Relaxed structures: Zn0.8125Cd0.125Mg0.0625S0.3125Te0.6875/Al0.4375Ga0.5625As0.3125Sb0.6875 on Hg0.25Mg0.75Se(110)

Each layer is strained to the substrate's lattice, and an alloy is one quasirandom cell.

Bulk Zn0.8125Cd0.125Mg0.0625S0.3125Te0.6875, strained in its (110) plane (2 Cd, 1 Mg, 5 S, 11 Te and 13 Zn atoms), relaxed in r2SCAN+rVV10:
32
Lattice="8.4726 0 0 0 11.982 0 0 0 8.3569" pbc="T T T"
Zn 4.28 6.264 0.901
Te 6.317 4.529 1.03
Te 2.191 4.633 1.114
Zn 8.463 6.047 1.057
Te 2.144 10.52 1.069
S 6.3 10.477 1.079
Zn 8.274 11.774 1.068
Zn 4.401 11.93 1.207
S 4.269 1.453 3.042
Zn 2.293 2.819 3.063
Zn 6.206 2.837 3.098
Te 8.43 7.622 3.136
Te 4.279 7.679 3.128
Zn 6.368 9.231 3.126
Te 8.46 1.371 3.15
Zn 2.1 9.1 3.281
Te 2.118 4.526 5.091
Cd 4.246 11.803 5.061
Te 6.334 4.437 5.187
Zn 8.423 6 5.18
S 2.053 10.392 5.244
S 6.417 10.374 5.221
Zn 8.449 11.622 5.187
Mg 4.266 6.227 5.471
Zn 2.247 9.051 7.226
Te 8.341 1.231 7.274
Cd 2.054 2.903 7.323
Zn 6.389 2.95 7.298
Te 8.457 7.601 7.289
Zn 6.256 9.152 7.347
Te 4.345 1.358 7.374
S 4.279 7.765 7.387

Bulk Al0.4375Ga0.5625As0.3125Sb0.6875, strained in its (110) plane (7 Al, 5 As, 9 Ga and 11 Sb atoms), relaxed in r2SCAN+rVV10:
32
Lattice="8.4726 0 0 0 11.982 0 0 0 8.4636" pbc="T T T"
Al 0.006 5.992 1.046
Ga 4.231 11.913 0.988
Sb 2.156 4.49 1.052
Sb 6.307 4.478 1.055
As 2.158 10.485 1.061
As 6.314 10.492 1.076
Al 0.002 11.785 1.069
Ga 4.219 6.094 1.153
Ga 6.239 9.013 3.089
Sb 0.019 1.427 3.153
Sb 4.215 1.429 3.169
Ga 6.347 2.94 3.176
Ga 2.121 2.977 3.16
Sb 0.007 7.584 3.155
As 4.216 7.576 3.151
Al 2.233 9.098 3.168
Ga 4.239 6.117 5.181
Sb 2.159 4.496 5.288
Sb 6.31 4.483 5.29
Al 8.466 6.018 5.297
As 2.162 10.487 5.286
Sb 6.328 10.486 5.287
Ga 0.1 11.883 5.27
Ga 4.154 11.978 5.376
Sb 0.006 1.418 7.419
As 4.222 1.399 7.425
Al 2.246 2.889 7.415
Ga 6.233 2.876 7.402
Sb 0.025 7.58 7.42
Sb 4.22 7.551 7.413
Al 2.138 9.166 7.407
Al 6.345 9.078 7.523

A superlattice of the two layers (14 Al, 10 As, 4 Cd, 18 Ga, 2 Mg, 10 S, 22 Sb, 22 Te and 26 Zn atoms), relaxed in r2SCAN:
128
Lattice="8.4726 0 0 0 11.982 0 0 0 33.6411" pbc="T T T"
Zn 4.371 0.111 0.975
Zn 0.003 5.924 0.998
Zn 4.237 5.992 1.002
Zn 8.29 11.896 0.964
Te 2.153 4.369 1.093
Te 6.324 4.357 1.06
S 6.299 10.542 1.093
Te 2.144 10.569 1.054
S 4.27 1.342 3.023
Zn 2.272 2.646 3.095
Zn 6.208 2.707 3.138
Te 8.433 7.517 3.101
Te 4.265 7.591 3.125
Zn 6.366 9.143 3.11
Te 8.447 1.245 3.216
Zn 2.091 9.027 3.238
Te 2.128 4.455 5.045
Cd 4.247 11.686 5.034
Te 6.326 4.368 5.181
Zn 8.425 5.92 5.171
S 2.051 10.278 5.237
S 6.413 10.252 5.223
Zn 8.445 11.495 5.222
Mg 4.262 6.164 5.479
Zn 2.241 8.948 7.231
Te 8.34 1.142 7.286
Te 4.343 1.266 7.34
Cd 2.055 2.821 7.272
Zn 6.386 2.871 7.291
Te 8.457 7.499 7.292
Zn 6.253 9.039 7.346
S 4.273 7.661 7.415
Zn 4.267 6.173 9.298
Te 6.314 4.444 9.388
Te 2.186 4.528 9.445
Zn 8.467 5.953 9.421
Te 2.143 10.415 9.441
S 6.3 10.38 9.417
Zn 8.277 11.681 9.442
Zn 4.398 11.834 9.532
S 4.274 1.358 11.371
Zn 2.297 2.711 11.387
Zn 6.199 2.758 11.449
Te 8.456 1.283 11.52
Te 8.426 7.521 11.505
Te 4.277 7.579 11.532
Zn 6.362 9.14 11.46
Zn 2.098 9.005 11.675
Te 2.135 4.411 13.413
Cd 4.238 11.72 13.392
Zn 8.43 5.851 13.522
S 6.411 10.301 13.531
Te 6.318 4.318 13.571
S 2.053 10.312 13.638
Zn 8.452 11.532 13.553
Mg 4.25 6.128 13.885
Te 8.371 1.176 15.644
Te 8.467 7.571 15.57
Te 4.316 1.282 15.718
Cd 2.072 2.92 15.745
Zn 2.25 9.086 15.734
Zn 6.225 9.095 15.659
Zn 6.365 2.914 15.769
S 4.242 7.688 15.8
Sb 6.326 4.622 17.723
Sb 2.155 4.729 17.772
Al 8.454 6.156 17.795
Ga 4.261 6.288 17.822
As 2.15 10.437 17.802
As 6.327 10.413 17.756
Al 8.466 11.725 17.841
Ga 4.25 11.772 17.907
Sb 0.032 1.546 19.793
Ga 2.14 3.128 19.831
Ga 6.347 3.07 19.849
Ga 6.253 9.089 19.84
Sb 4.218 1.536 19.891
Sb 0.01 7.682 19.927
As 4.229 7.678 19.877
Al 2.231 9.174 19.934
Ga 0.11 0.04 21.95
Ga 4.246 6.179 21.882
Sb 2.166 4.562 22.023
Sb 6.316 4.551 22.007
Al 0 6.079 22.031
As 2.165 10.607 22.01
Sb 6.337 10.617 22.001
Ga 4.156 0.118 22.111
Sb 0.009 1.516 24.123
Ga 6.234 2.967 24.127
Sb 0.025 7.677 24.131
Sb 4.229 7.652 24.096
Al 2.14 9.263 24.111
As 4.226 1.496 24.167
Al 2.249 2.977 24.158
Al 6.35 9.19 24.236
Ga 4.234 0.025 26.182
Sb 2.161 4.588 26.248
Sb 6.314 4.572 26.231
Al 0.01 6.09 26.225
As 2.161 10.579 26.222
Al 0.008 11.877 26.229
Ga 4.228 6.193 26.304
As 6.319 10.585 26.273
Sb 0.029 1.508 28.319
Ga 6.355 3.018 28.343
Sb 0.016 7.68 28.331
As 4.218 7.678 28.293
Ga 6.246 9.102 28.291
Al 2.235 9.194 28.315
Sb 4.213 1.516 28.364
Ga 2.122 3.082 28.369
Ga 4.254 6.242 30.325
Sb 6.315 4.608 30.419
As 2.165 10.559 30.433
Ga 0.098 11.954 30.433
Sb 2.157 4.63 30.486
Al 8.453 6.151 30.493
Sb 6.334 10.548 30.527
Ga 4.165 0.067 30.567
Ga 6.248 2.919 32.433
Al 2.239 2.927 32.532
Al 2.131 9.116 32.459
As 4.243 1.49 32.593
Sb 8.466 1.486 32.564
Sb 4.248 7.579 32.599
Sb 8.455 7.611 32.681
Al 6.332 9.176 32.811
